Relaxed surfaces of Br13Cs12 (C2/m)

Miller indices refer to the conventional cell with roughly a = 12.0 Å, b = 8.6 Å, c = 40.1 Å, beta = 91.6°. A slab's termination, or an adsorbate's site, needn't be the most stable one. Unless it was free, the lattice is the bulk crystal's, which may come from another functional.

A (11-2) slab (52 Br and 48 Cs atoms), relaxed in r2SCAN+rVV10 with the first 36 atoms held:
100
Lattice="7.349 0 0 3.8119 42.3429 0 0 0 29.3834" pbc="T T F"
Cs 4.526 1.825 12.458
Br 0.856 1.898 12.458
Cs 4.445 17.827 12.686
Br 8.12 17.826 12.686
Cs 4.39 33.765 12.886
Br 8.067 33.819 12.917
Cs 6.967 5.28 13.136
Br 3.295 5.263 13.19
Br 3.195 21.237 13.392
Cs 6.869 21.236 13.392
Cs 6.807 37.23 13.595
Br 10.538 37.13 13.691
Cs 2.021 8.68 13.876
Br 5.696 8.693 13.873
Br 5.619 24.647 14.098
Cs 9.294 24.649 14.098
Cs 4.446 12.1 14.577
Br 8.121 12.096 14.581
Cs 4.368 28.056 14.806
Br 8.042 28.061 14.802
Br 3.195 15.51 15.285
Cs 6.869 15.508 15.286
Br 3.118 31.463 15.511
Cs 6.793 31.476 15.508
Br 5.625 3.026 15.692
Cs 2.006 2.926 15.789
Cs 1.944 18.92 15.991
Br 5.619 18.919 15.992
Br 5.519 34.894 16.193
Cs 9.196 34.877 16.247
Br 0.746 6.337 16.466
Cs 4.424 6.391 16.497
Cs 4.369 22.33 16.698
Br 8.043 22.331 16.698
Cs 4.288 38.331 16.925
Br 7.958 38.258 16.926
Br 5.236 25.917 8.185
Cs 8.889 25.94 8.216
Cs 4.039 13.372 8.69
Br 7.738 13.351 8.66
Cs 4.297 29.297 8.936
Br 7.967 29.3 8.91
Br 3.244 0.843 9
Cs 6.99 0.73 9.319
Br 3.115 16.735 9.388
Cs 6.792 16.724 9.414
Br 3.202 32.714 9.601
Cs 6.887 32.733 9.639
Br 5.714 4.104 9.864
Cs 2.039 4.218 9.94
Cs 2.016 20.125 10.136
Br 5.688 20.131 10.103
Br 5.962 36.102 10.317
Cs 9.677 36.155 10.294
Br 0.878 7.578 10.565
Cs 4.561 7.563 10.632
Br 8.133 41.051 10.601
Cs 4.591 23.554 10.759
Br 8.24 23.551 10.754
Br 3.404 10.982 11.227
Cs 7.103 11.004 11.246
Br 3.09 26.986 11.506
Cs 6.765 26.991 11.509
Cs 1.927 14.433 11.995
Br 5.6 14.424 11.981
Br 9.3 39.39 12.022
Br 5.591 30.382 12.205
Cs 9.26 30.399 12.195
Br 3.223 9.774 17.178
Cs 6.902 9.757 17.189
Br 6.863 0.766 17.362
Br 3.214 25.733 17.403
Cs 6.887 25.723 17.389
Cs 2.049 13.165 17.875
Br 5.723 13.17 17.877
Cs 9.06 29.153 18.138
Br 5.409 29.174 18.156
Cs 4.223 16.603 18.625
Br 7.923 16.605 18.63
Cs 4.253 32.593 18.751
Br 7.936 32.579 18.818
Br 4.493 41.448 18.783
Cs 6.486 4.001 19.089
Br 2.852 4.054 19.066
Cs 6.798 20.032 19.247
Br 3.126 20.025 19.28
Cs 6.775 35.938 19.443
Br 10.448 36.052 19.52
Cs 1.927 7.423 19.745
Br 5.611 7.442 19.782
Br 5.699 23.421 19.995
Cs 9.37 23.432 19.969
Cs 9.172 39.426 20.065
Cs 4.516 10.86 20.448
Br 5.57 39.314 20.384
Br 8.196 10.856 20.473
Cs 4.774 26.784 20.693
Br 8.425 26.806 20.723
Br 3.577 14.24 21.198
Cs 7.274 14.217 21.168

A (110) slab (52 Br and 48 Cs atoms), relaxed in r2SCAN+rVV10 with the first 37 atoms held:
100
Lattice="7.349 0 0 -0.8825 40.2068 0 0 0 30.213" pbc="T T F"
Cs 6.873 3.436 13.157
Br 3.203 3.505 13.181
Br 3.193 9.515 13.269
Cs 6.868 9.498 13.27
Br 3.195 15.539 13.365
Cs 6.869 15.537 13.365
Br 3.195 21.571 13.46
Cs 6.869 21.57 13.46
Cs -0.478 27.6 13.554
Br 3.197 27.606 13.557
Br 3.172 33.656 13.634
Cs -0.5 33.622 13.679
Cs 1.965 6.475 14.934
Br 5.642 6.441 14.979
Cs 1.943 12.497 15.06
Br 5.617 12.491 15.057
Cs 1.944 18.527 15.153
Br 5.619 18.526 15.153
Cs 1.945 24.56 15.249
Br 5.619 24.558 15.249
Cs 1.945 30.599 15.344
Br 5.62 30.582 15.345
Br 5.611 36.592 15.433
Cs 1.941 36.661 15.456
Br 0.623 3.506 16.607
Cs 4.354 3.38 16.665
Cs 4.368 9.443 16.751
Br 0.694 9.456 16.752
Br 0.693 15.484 16.846
Cs 4.368 15.482 16.846
Br 0.694 21.516 16.942
Cs 4.369 21.515 16.942
Cs 4.368 27.545 17.039
Br 0.693 27.551 17.036
Cs 4.39 33.568 17.103
Br 0.718 33.609 17.15
Br 1.777 0.907 17.395
Br 2.814 18.605 8.185
Cs 6.461 18.6 8.21
Br 2.918 24.661 8.3
Cs 6.568 24.667 8.334
Br 2.987 30.694 8.396
Cs 6.637 30.727 8.45
Cs -0.37 36.821 8.558
Br 3.296 36.758 8.56
Br 5.729 3.688 9.55
Cs 2.138 3.381 9.825
Cs 1.716 9.544 9.821
Br 5.417 9.557 9.798
Cs 1.928 15.632 9.923
Br 5.601 15.607 9.893
Br 5.723 21.611 9.949
Cs 2.072 21.614 9.956
Cs 2.111 27.66 10.059
Br 5.759 27.662 10.053
Cs 2.25 33.712 10.111
Br 5.895 33.741 10.159
Br 6.75 1.118 10.391
Br -0.359 39.273 11.218
Br 0.931 6.46 11.415
Cs 4.616 6.55 11.51
Br 0.906 12.537 11.549
Cs 4.607 12.551 11.556
Br 0.662 18.573 11.681
Cs 4.34 18.577 11.689
Br 0.685 24.606 11.774
Cs 4.359 24.612 11.777
Br 0.722 30.641 11.876
Cs 4.392 30.657 11.872
Br 0.829 36.626 12.025
Cs 4.461 36.736 11.958
Br 1.937 39.041 18.21
Br 3.124 6.39 18.41
Cs 6.802 6.432 18.462
Br 3.221 12.438 18.529
Cs 6.892 12.44 18.525
Br 2.979 18.468 18.66
Cs 6.627 18.472 18.654
Cs 6.658 24.503 18.746
Br 3.01 24.499 18.759
Cs 6.653 30.545 18.837
Br 3.008 30.523 18.854
Cs -0.78 36.623 18.866
Br 2.98 36.45 19.055
Cs 1.626 3.335 20.143
Br 5.338 3.383 20.106
Cs 1.792 9.382 20.261
Br 5.482 9.394 20.27
Cs 1.955 15.38 20.289
Br 5.632 15.408 20.318
Cs 2.168 21.451 20.384
Br 5.821 21.457 20.422
Cs 2.168 27.482 20.478
Br 5.824 27.502 20.517
Cs 2.124 33.455 20.625
Br 5.791 33.581 20.576
Br 0.921 6.319 21.914
Cs 4.608 6.301 21.877
Br 1.061 12.401 22.023
Cs 4.762 12.412 21.997

A (111) slab (52 Br and 48 Cs atoms), relaxed in r2SCAN+rVV10 with the first 34 atoms held:
100
Lattice="7.349 0 0 -3.2297 40.9135 0 0 0 29.0194" pbc="T T F"
Br -1.738 35.274 12.722
Cs 1.867 7.65 12.822
Br 5.54 7.667 12.824
Cs -0.557 16.874 12.794
Br 3.118 16.873 12.793
Br 0.693 26.092 12.763
Cs 4.368 26.086 12.765
Cs 1.941 35.338 12.757
Cs 4.312 4.388 13.948
Cs 1.867 13.585 13.944
Br 5.542 13.587 13.944
Cs -0.556 22.802 13.914
Br 3.118 22.8 13.914
Br 0.718 32.042 13.906
Cs 4.39 32.01 13.853
Br 0.64 4.347 13.986
Cs -0.556 28.736 15.036
Br 3.118 28.724 15.033
Cs 6.701 1.044 15.126
Br 2.97 1.178 15.091
Br 0.615 10.295 15.093
Cs 4.29 10.301 15.096
Cs 1.868 19.513 15.064
Br 5.542 19.514 15.065
Br 0.895 39.396 15.425
Br 2.035 37.258 15.854
Br 3.041 7.016 16.246
Cs 6.715 7.004 16.243
Br 0.617 16.226 16.215
Cs 4.292 16.227 16.215
Br -1.805 25.445 16.187
Cs 1.869 25.44 16.183
Br 3.189 34.563 16.189
Cs -0.542 34.696 16.153
Br 0.77 2.512 8.219
Br 5.198 11.565 8.246
Cs -0.943 20.768 8.239
Br 2.758 20.789 8.212
Br 0.337 29.996 8.19
Cs 3.98 30.001 8.199
Cs 1.498 11.547 8.276
Cs 4.518 2.202 8.393
Br -1.342 40.644 8.583
Br -0.211 38.473 8.951
Br 0.926 35.818 9.304
Br 0.621 8.314 9.425
Cs 4.297 8.316 9.438
Br 5.524 17.536 9.387
Cs 1.853 17.552 9.416
Cs -0.569 26.763 9.382
Br 3.105 26.761 9.361
Cs -2.794 36.048 9.425
Br 3.311 32.704 10.409
Br 3.346 4.973 10.492
Br 0.795 14.234 10.49
Cs 4.494 14.226 10.495
Br -1.634 23.449 10.462
Cs 2.067 23.446 10.465
Cs -0.352 32.622 10.473
Cs -0.315 5.017 10.561
Cs 1.924 1.691 11.649
Br -1.808 29.367 11.623
Cs 1.872 29.365 11.631
Br 5.622 1.731 11.734
Cs -0.642 10.935 11.687
Br 3.032 10.936 11.683
Cs 4.281 20.148 11.659
Br 0.605 20.16 11.653
Cs -0.547 12.941 17.348
Br 0.705 22.163 17.327
Cs 4.378 22.16 17.318
Cs 1.844 31.344 17.308
Br -1.833 31.401 17.291
Cs 1.819 3.749 17.406
Br 5.495 3.711 17.36
Br 3.129 12.945 17.357
Br 0.37 0.469 18.544
Cs 1.663 9.643 18.546
Br 5.363 9.646 18.55
Cs -0.757 18.864 18.513
Br 2.943 18.872 18.518
Br 0.467 28.095 18.492
Cs 4.121 28.094 18.485
Cs 4.012 0.425 18.558
Cs 4.289 6.308 19.618
Cs 1.882 15.54 19.59
Br 5.561 15.566 19.622
Cs -0.552 24.76 19.56
Br 3.126 24.791 19.592
Br 0.373 34.031 19.556
Cs 4.014 34.032 19.621
Br 0.607 6.342 19.664
Cs 2.247 21.546 20.735
Cs -0.358 30.788 20.683
Br 3.3 30.776 20.729
Br 3.373 3.068 20.824
Cs 7.065 3.068 20.793
Br 0.977 12.313 20.799
Cs 4.677 12.323 20.765
Br -1.454 21.533 20.766

A (110) slab (52 Br and 48 Cs atoms), relaxed in r2SCAN+rVV10 with the first 44 atoms held:
100
Lattice="7.349 0 0 -0.8825 40.2068 0 0 0 29.0517" pbc="T T F"
Br 0.772 12.546 11.796
Cs 4.446 12.552 11.794
Br 0.771 18.581 11.891
Cs 4.445 18.582 11.891
Br 0.771 24.613 11.986
Cs 4.446 24.615 11.986
Br 0.77 30.641 12.081
Cs 4.446 30.654 12.082
Br 0.842 36.591 12.226
Cs 4.46 36.717 12.168
Cs 6.873 3.436 13.376
Br 3.203 3.505 13.4
Br 3.193 9.515 13.488
Cs 6.868 9.498 13.489
Br 3.195 15.539 13.584
Cs 6.869 15.537 13.584
Br 3.195 21.571 13.679
Cs 6.869 21.57 13.679
Cs -0.478 27.6 13.773
Br 3.197 27.606 13.776
Cs -0.5 33.622 13.898
Br 3.172 33.656 13.853
Br 5.642 6.441 15.198
Cs 1.965 6.475 15.153
Cs 1.943 12.497 15.279
Br 5.617 12.491 15.276
Cs 1.944 18.527 15.372
Br 5.619 18.526 15.372
Cs 1.945 24.56 15.468
Br 5.619 24.558 15.468
Cs 1.945 30.599 15.563
Br 5.62 30.582 15.564
Br 5.611 36.592 15.652
Cs 1.941 36.661 15.675
Br 0.623 3.506 16.826
Cs 4.354 3.38 16.884
Cs 4.368 9.443 16.97
Br 0.694 9.456 16.971
Br 0.693 15.484 17.065
Cs 4.368 15.482 17.065
Br 0.694 21.516 17.161
Cs 4.369 21.515 17.161
Cs 4.368 27.545 17.258
Br 0.693 27.551 17.255
Cs 6.675 6.639 8.212
Br 3.007 6.52 8.264
Br 2.982 12.594 8.313
Cs 6.639 12.612 8.349
Br 2.988 18.634 8.41
Cs 6.642 18.639 8.445
Br 2.989 24.666 8.506
Cs 6.641 24.673 8.54
Br 3.03 30.68 8.597
Cs -0.671 30.717 8.651
Cs -0.364 36.803 8.743
Br 3.302 36.735 8.771
Br 5.839 3.65 9.795
Cs 2.25 3.471 9.958
Cs 2.152 9.553 9.995
Br 5.798 9.576 9.981
Cs 2.155 15.591 10.085
Br 5.803 15.595 10.073
Cs 2.155 21.626 10.18
Br 5.805 21.627 10.169
Cs 2.159 27.655 10.277
Br 5.808 27.66 10.267
Cs 2.275 33.684 10.317
Br 5.92 33.73 10.367
Br 6.921 1.046 10.64
Br -0.25 39.183 11.455
Br 0.721 6.495 11.692
Cs 4.405 6.529 11.736
Cs 4.408 33.568 17.316
Br 0.744 33.602 17.359
Br 1.715 0.914 17.597
Br 1.893 39.051 18.412
Br 2.894 6.367 18.685
Cs 6.538 6.413 18.735
Br 3.005 12.436 18.785
Cs 6.654 12.442 18.774
Br 3.009 18.47 18.883
Cs 6.658 18.471 18.872
Br 3.01 24.502 18.979
Cs 6.659 24.506 18.967
Br 3.016 30.521 19.071
Cs 6.662 30.544 19.056
Cs -0.785 36.626 19.093
Br 2.975 36.447 19.257
Cs 1.829 3.294 20.308
Br 5.512 3.362 20.28
Cs 2.136 9.38 20.4
Br 5.784 9.417 20.455
Cs 2.173 15.424 20.512
Br 5.825 15.431 20.546
Cs 2.172 21.458 20.607
Br 5.825 21.463 20.641
Cs 2.175 27.485 20.703
Br 5.832 27.503 20.738
Cs 2.138 33.458 20.84
Br 5.806 33.577 20.788

A (113) slab (52 Br and 48 Cs atoms), relaxed in r2SCAN+rVV10 with the first 24 atoms held:
100
Lattice="7.349 0 0 -0.5751 45.6022 0 0 0 28.5487" pbc="T T F"
Br 3.264 33.704 13.644
Cs 2.042 30.25 13.744
Cs -0.406 33.754 13.697
Br 5.72 30.265 13.804
Br 0.77 26.762 13.883
Cs 4.446 26.773 13.89
Br 3.197 23.288 14
Cs 6.871 23.284 13.995
Cs 1.945 19.805 14.109
Br 5.619 19.803 14.108
Br 0.694 16.324 14.219
Cs 4.369 16.323 14.219
Br 3.118 12.842 14.329
Cs 6.792 12.843 14.33
Cs 1.867 9.36 14.44
Br 5.542 9.362 14.441
Br 0.615 5.878 14.549
Cs 4.29 5.881 14.554
Br 3.041 2.403 14.665
Cs 6.715 2.393 14.658
Br 4.866 44.503 14.744
Cs 1.194 44.517 14.805
Cs 3.643 41.013 14.852
Br -0.027 41.064 14.904
Br 0.287 16.093 8.174
Cs 3.937 16.07 8.199
Br 2.991 12.635 8.308
Cs 6.666 12.642 8.338
Cs 1.847 9.158 8.444
Br 5.521 9.158 8.415
Br 0.701 5.686 8.523
Cs 4.375 5.681 8.548
Br 3.261 2.198 8.619
Cs 6.94 2.188 8.661
Cs 1.835 44.331 8.701
Br 5.477 44.336 8.714
Br 5.803 35.146 10.458
Br 0.761 31.93 10.714
Cs 2.077 35.359 10.701
Br 3.226 28.384 10.816
Cs 4.419 31.785 10.779
Br 5.673 24.938 10.944
Cs 6.912 28.401 10.878
Cs 1.996 24.916 10.974
Br 4.783 37.709 10.965
Br 3.318 17.986 11.113
Cs 7.017 17.979 11.119
Br 0.806 21.462 11.058
Cs 4.485 21.465 11.096
Cs 1.824 14.461 11.268
Br 5.498 14.469 11.263
Br 3.735 39.922 11.321
Br 0.635 10.997 11.364
Cs 4.31 10.994 11.364
Br 3.095 7.52 11.472
Cs 6.771 7.521 11.469
Cs 1.904 4.038 11.577
Br 5.58 4.054 11.581
Br 0.758 0.561 11.708
Cs 4.439 0.594 11.692
Cs 6.249 42.622 11.755
Br 2.541 42.799 11.826
Br 0.696 31.968 16.722
Br 3.054 28.604 16.841
Cs 4.337 32.146 16.793
Cs 6.722 28.572 16.856
Cs 1.908 25.127 16.972
Br 5.58 25.112 16.968
Br 0.717 21.645 17.076
Cs 4.39 21.644 17.079
Br 3.177 18.168 17.185
Cs 6.851 18.172 17.185
Br 6.851 34.846 17.227
Cs 1.988 14.704 17.281
Br 5.663 14.697 17.286
Br 0.493 11.18 17.436
Cs 4.144 11.186 17.43
Br 3.006 7.703 17.49
Cs 6.676 7.7 17.453
Cs 1.816 4.25 17.574
Br 5.488 4.227 17.604
Br 5.803 37.058 17.584
Br 0.586 0.782 17.732
Cs 4.249 0.764 17.671
Cs 1.16 39.409 17.848
Br 2.476 42.838 17.835
Cs 6.166 42.982 17.77
Br 4.783 39.621 18.091
Cs 1.401 30.436 19.848
Br 5.109 30.432 19.834
Br 0.551 26.968 19.93
Cs 4.221 26.977 19.887
Br 3.111 23.48 20.026
Cs 6.786 23.485 20.001
Cs 1.964 20.008 20.105
Br 5.64 20.008 20.134
Br 0.821 16.53 20.241
Cs 4.495 16.523 20.211
Cs -0.125 13.095 20.35
Br 3.525 13.072 20.375

A (111) slab (52 Br and 48 Cs atoms), relaxed in r2SCAN+rVV10 with the first 32 atoms held:
100
Lattice="7.349 0 0 -3.2297 40.9135 0 0 0 29.059" pbc="T T F"
Br 5.441 3.699 12.841
Cs -0.634 12.938 12.833
Br 3.041 12.94 12.834
Br 0.617 22.154 12.804
Cs 4.292 22.156 12.804
Br -1.83 31.393 12.761
Cs 1.847 31.352 12.8
Cs 1.769 3.731 12.895
Br 0.619 28.073 13.923
Cs 4.292 28.09 13.926
Cs 4.218 0.402 13.991
Br 0.548 0.466 14.026
Br 5.466 9.649 13.984
Cs 1.791 9.655 13.983
Cs -0.633 18.867 13.954
Br 3.041 18.868 13.955
Br 0.609 33.981 15.033
Br 0.539 6.374 15.136
Cs 4.214 6.357 15.133
Cs 1.79 15.58 15.105
Br 5.465 15.579 15.105
Cs -0.634 24.792 15.076
Br 3.04 24.798 15.075
Cs 4.288 34.045 15.068
Cs 1.791 21.509 16.226
Br 5.466 21.507 16.225
Cs -0.612 30.716 16.164
Br 3.066 30.749 16.218
Br 2.987 3.054 16.298
Cs 6.659 3.095 16.259
Br 0.54 12.294 16.255
Cs 4.214 12.291 16.255
Br 0.267 26.069 8.23
Cs 1.836 35.289 8.248
Cs 1.435 7.608 8.329
Br 5.144 7.668 8.278
Cs -1.018 16.839 8.281
Br 2.678 16.85 8.255
Cs 3.923 26.045 8.25
Br -1.855 35.215 8.265
Cs 4.435 31.994 9.342
Br 5.445 13.604 9.427
Cs -0.643 22.835 9.431
Br 3.026 22.813 9.396
Br 0.755 32.049 9.398
Br 0.563 4.335 9.471
Cs 4.264 4.451 9.455
Cs 1.774 13.619 9.457
Br 3.247 1.208 10.481
Br 0.718 10.292 10.527
Cs 4.418 10.31 10.54
Cs 1.989 19.513 10.508
Br 5.639 19.513 10.497
Cs -0.392 28.74 10.474
Br 3.251 28.71 10.471
Cs 7.011 1.001 10.626
Br 1.077 39.43 10.864
Br 2.106 37.233 11.307
Cs -0.563 34.702 11.614
Br 2.958 7.007 11.717
Cs 6.633 6.998 11.74
Br 0.527 16.219 11.693
Cs 4.203 16.219 11.704
Br -1.884 25.433 11.669
Cs 1.791 25.427 11.671
Br 3.168 34.51 11.664
Br -1.8 27.44 17.342
Cs 1.874 27.449 17.319
Cs -0.633 9.02 17.388
Br 3.042 9.014 17.391
Br 0.631 18.228 17.366
Cs 4.303 18.229 17.355
Cs -1.51 40.659 17.445
Br 2.108 40.851 17.395
Br 3.171 38.128 17.752
Br 4.199 35.931 18.195
Cs 1.496 33.446 18.433
Cs 4.088 24.137 18.519
Br 0.439 24.155 18.533
Cs 1.549 5.707 18.585
Br 5.255 5.737 18.588
Cs -0.832 14.934 18.551
Br 2.867 14.934 18.562
Br -2.09 33.239 18.578
Cs 1.8 11.612 19.629
Cs -0.617 20.828 19.602
Br 3.061 20.843 19.632
Cs 4.243 29.996 19.604
Br 0.595 30.112 19.588
Br 0.402 2.398 19.661
Cs 4.071 2.453 19.717
Br 5.48 11.634 19.663
Cs -0.278 26.839 20.73
Br 0.89 8.378 20.83
Cs 4.583 8.402 20.809
Cs 2.176 17.609 20.778
Br 5.828 17.597 20.804
Br 3.362 26.779 20.781
Br -0.218 40.145 20.794
Cs 3.441 40.071 20.811

A (312) slab (78 Br and 72 Cs atoms), relaxed in r2SCAN+rVV10 with the first 62 atoms held:
150
Lattice="14.1789 0 0 0.9185 41.0305 0 0 0 28.2715" pbc="T T F"
Br 4.514 10.53 12.02
Cs 11.649 10.569 12
Br 7.161 32.148 12.183
Cs 14.247 32.142 12.185
Cs 6.472 13.682 12.271
Br 13.56 13.699 12.268
Br 2.015 35.271 12.467
Cs 9.104 35.288 12.464
Cs 1.328 16.828 12.55
Br 8.415 16.822 12.552
Cs 3.927 38.401 12.735
Br 11.061 38.44 12.715
Br 3.271 19.963 12.83
Cs 10.36 19.96 12.831
Br 5.021 0.421 12.968
Cs 12.063 0.557 13.008
Cs 5.215 23.098 13.111
Br 12.304 23.097 13.111
Br 7.16 26.234 13.392
Cs 14.249 26.233 13.392
Cs 6.454 7.741 13.482
Br 13.565 7.807 13.46
Br 4.423 3.213 13.714
Cs 1.294 10.924 13.739
Br 8.428 10.889 13.735
Br 2.015 29.368 13.673
Cs 9.104 29.37 13.672
Cs 10.36 14.043 14.039
Br 3.271 14.055 14.035
Cs 3.961 32.503 13.955
Br 11.048 32.509 13.954
Br 5.903 35.636 14.236
Cs 12.993 35.649 14.233
Cs 5.213 17.189 14.317
Br 12.305 17.183 14.317
Cs 7.88 38.768 14.533
Br 14.925 38.803 14.537
Br 3.832 5.448 14.557
Br 7.159 20.323 14.599
Cs 14.249 20.321 14.599
Cs 1.801 0.921 14.79
Br 8.869 0.854 14.812
Br 2.014 23.458 14.88
Cs 9.104 23.459 14.879
Cs 3.959 26.594 15.16
Br 11.048 26.595 15.16
Cs 10.372 8.104 15.263
Br 3.234 8.24 15.303
Br 5.903 29.729 15.441
Cs 12.993 29.731 15.441
Cs 5.247 11.291 15.536
Br 12.292 11.252 15.557
Br 0.759 32.869 15.719
Cs 7.846 32.864 15.721
Br 7.159 14.421 15.805
Cs 14.249 14.404 15.807
Cs 2.702 36.01 16.001
Br 9.793 35.993 16.003
Br 2.013 17.544 16.089
Cs 9.106 17.55 16.087
Cs 11.704 39.123 16.272
Br 4.659 39.161 16.252
Cs 8.82 6.631 8.301
Br 1.873 6.766 8.381
Br 10.778 9.563 8.547
Cs 3.721 9.689 8.465
Cs 12.796 12.793 8.736
Br 5.698 12.888 8.689
Br 0.561 15.911 8.98
Cs 7.648 15.94 9.027
Cs 2.499 19.02 9.297
Br 9.604 19.061 9.267
Br 4.449 22.167 9.537
Cs 11.532 22.156 9.576
Cs 6.373 25.268 9.848
Br 13.476 25.295 9.818
Cs 13.083 7.235 9.917
Br 5.984 7.402 9.933
Cs 1.217 28.39 10.119
Br 8.308 28.404 10.088
Br 10.461 2.443 10.221
Br 0.694 10.384 10.211
Cs 7.756 10.508 10.194
Br 3.13 31.529 10.378
Cs 10.193 31.496 10.394
Cs 2.695 13.485 10.501
Br 9.789 13.485 10.46
Br 12.124 34.595 10.65
Cs 5.043 34.619 10.688
Br 4.628 16.599 10.763
Cs 11.736 16.63 10.771
Br 6.996 37.738 10.946
Cs 14.039 37.67 10.883
Br 13.665 19.728 11.036
Br 10.117 4.779 11.095
Cs 6.584 19.749 11.055
Cs 8.811 40.845 11.218
Cs 1.441 22.875 11.33
Br 8.515 22.853 11.317
Br 1.64 40.726 11.286
Br 3.36 25.976 11.594
Cs 10.46 25.995 11.609
Cs 2.648 7.365 11.73
Br 9.71 7.276 11.805
Cs 5.29 29.105 11.887
Br 12.364 29.08 11.865
Cs 3.884 20.587 16.385
Br 10.989 20.612 16.407
Cs 5.608 1.296 16.542
Br 12.724 1.385 16.466
Br 5.814 23.715 16.678
Cs 12.892 23.696 16.662
Cs 7.733 26.817 16.941
Br 7.534 8.966 16.985
Br 0.659 26.838 16.954
Cs 0.363 8.847 17.053
Br 12.317 3.882 17.177
Cs 2.59 29.942 17.216
Br 9.688 29.964 17.235
Br 2.178 11.954 17.325
Cs 9.314 12.022 17.389
Br 4.546 33.093 17.509
Cs 11.617 33.062 17.5
Cs 4.131 15.072 17.583
Br 11.229 15.096 17.622
Cs 6.479 36.207 17.771
Br 13.564 36.206 17.811
Br 6.044 18.163 17.894
Cs 13.16 18.195 17.877
Br 11.973 6.218 18.051
Cs 1.418 39.184 18.077
Br 8.48 39.308 18.06
Br 0.866 21.288 18.184
Cs 7.957 21.302 18.153
Br 2.272 1.259 18.338
Cs 9.351 1.426 18.355
Cs 2.801 24.424 18.423
Br 9.877 24.397 18.454
Br 4.725 27.525 18.735
Cs 11.821 27.536 18.696
Br 13.749 30.63 19.005
Cs 6.675 30.672 18.975
Cs 1.526 33.752 19.244
Br 8.613 33.781 19.291
Cs 10.557 36.899 19.535
Br 3.476 36.803 19.582
Br 12.575 40.129 19.725
Cs 5.453 40.003 19.806
Br 6.382 1.895 19.891
Cs 13.614 2.031 19.97

A (221) slab (78 Br and 72 Cs atoms), relaxed in r2SCAN+rVV10 with the first 50 atoms held:
150
Lattice="7.349 0 0 3.2368 80.8239 0 0 0 26.3847" pbc="T T F"
Cs 1.869 26.553 11.654
Br 5.544 26.559 11.657
Cs 3.485 66.965 11.657
Br 7.16 66.97 11.655
Br 0.615 11.371 11.85
Cs 5.911 51.789 11.849
Cs 4.29 11.376 11.853
Br 2.236 51.783 11.852
Cs 3.507 72.959 12.24
Cs 1.847 32.542 12.298
Br 5.519 32.579 12.256
Br 7.185 72.996 12.29
Cs 4.292 17.376 12.466
Br 7.966 17.375 12.466
Cs 5.91 57.788 12.466
Br 9.584 57.787 12.466
Br 2.97 2.286 12.62
Cs 8.338 42.57 12.641
Cs 6.701 2.155 12.667
Br 4.668 42.637 12.671
Cs 4.292 23.378 13.081
Br 7.966 23.376 13.08
Cs 5.91 63.79 13.081
Br 9.585 63.788 13.08
Br 7.361 80.453 13.181
Br 3.041 8.201 13.277
Cs 6.715 8.189 13.275
Br 4.658 48.617 13.276
Cs 8.333 48.6 13.275
Cs 4.292 29.386 13.696
Br 7.968 29.37 13.695
Cs 5.91 69.798 13.696
Br 9.584 69.786 13.694
Br 8.501 78.358 13.79
Br 3.041 14.199 13.89
Cs 6.715 14.196 13.89
Br 4.659 54.61 13.89
Cs 8.334 54.608 13.89
Br 7.958 35.35 14.3
Cs 4.288 35.417 14.33
Cs 5.925 75.831 14.304
Br 9.656 75.701 14.351
Br 3.041 20.2 14.505
Cs 6.716 20.199 14.505
Br 4.66 60.612 14.505
Cs 8.334 60.611 14.505
Cs 1.769 5.027 14.731
Br 5.441 4.991 14.68
Cs 3.43 45.445 14.673
Br 7.106 45.408 14.715
Cs 3.957 26.872 8.194
Br 7.656 26.892 8.17
Cs 5.577 67.292 8.198
Br 9.277 67.304 8.175
Br 2.747 11.702 8.367
Cs 6.397 11.698 8.392
Br 4.353 52.11 8.367
Cs 8.003 52.099 8.39
Cs 4.105 32.914 8.822
Br 9.393 73.368 8.82
Br 7.804 32.962 8.859
Cs 5.708 73.38 8.856
Br 2.838 17.733 9.006
Cs 6.492 17.731 9.043
Br 4.457 58.144 9.007
Cs 8.11 58.142 9.043
Br 7.195 43.101 9.12
Cs 1.899 2.497 9.228
Br 5.574 2.51 9.256
Cs 3.595 42.85 9.306
Br 3.08 23.748 9.621
Br 4.699 64.161 9.621
Cs 6.758 23.773 9.659
Br 8.333 40.431 9.673
Cs 8.376 64.187 9.657
Br 5.532 8.572 9.811
Cs 3.451 48.988 9.846
Br 7.125 48.976 9.825
Cs 1.855 8.584 9.859
Br 3.234 29.729 10.189
Cs 6.93 29.738 10.206
Br 2.185 38.347 10.208
Br 4.858 70.152 10.191
Cs 8.548 70.159 10.204
Cs 2 14.545 10.404
Br 5.652 14.547 10.389
Cs 3.617 54.956 10.402
Br 7.27 54.956 10.387
Cs 8.684 76.204 10.832
Br 3.434 35.712 10.859
Cs 7.087 35.802 10.859
Br 4.971 76.149 10.857
Cs 2.046 20.556 11.024
Br 5.694 20.561 11.016
Cs 3.665 60.97 11.023
Br 7.313 60.972 11.017
Br 0.891 5.335 11.185
Cs 4.595 5.383 11.173
Br 2.445 45.754 11.182
Cs 6.138 45.807 11.256
Br 2.89 26.203 15.143
Cs 6.539 26.195 15.139
Br 4.505 66.608 15.142
Cs 8.152 66.606 15.132
Cs 1.611 11.008 15.337
Br 5.313 11.004 15.34
Cs 3.228 51.429 15.335
Br 6.929 51.417 15.341
Cs 6.52 32.181 15.711
Br 2.861 32.237 15.793
Cs 8.063 72.605 15.793
Br 4.416 72.652 15.788
Cs 1.661 17.027 15.954
Br 5.357 17.028 15.968
Cs 3.279 57.441 15.953
Br 6.976 57.44 15.968
Cs 3.976 1.804 16.145
Br 0.334 1.867 16.127
Cs 5.569 42.212 16.122
Br 1.872 42.306 16.124
Cs 1.827 22.986 16.503
Br 5.503 23.006 16.538
Cs 3.445 63.396 16.502
Br 7.122 63.418 16.539
Br 0.564 7.813 16.741
Cs 4.245 7.777 16.698
Br 2.193 48.234 16.736
Cs 5.864 48.2 16.696
Br 3.115 39.661 16.764
Cs 2.088 29.039 17.126
Br 5.738 29.021 17.148
Cs 3.669 69.438 17.105
Br 7.32 69.417 17.159
Br 0.82 13.838 17.347
Cs 4.516 13.838 17.311
Br 4.302 37.568 17.294
Br 2.437 54.252 17.35
Cs 6.133 54.254 17.311
Cs 1.68 35.158 17.665
Cs 3.377 75.5 17.743
Br 7.052 75.486 17.715
Br 5.43 34.897 17.848
Br 0.928 19.873 17.992
Cs 4.628 19.882 17.968
Br 2.546 60.283 17.994
Cs 6.246 60.295 17.967
Br 4.93 45.055 18.144
Br 3.337 4.645 18.177
Cs 7.028 4.643 18.159
Cs 8.636 45.112 18.187
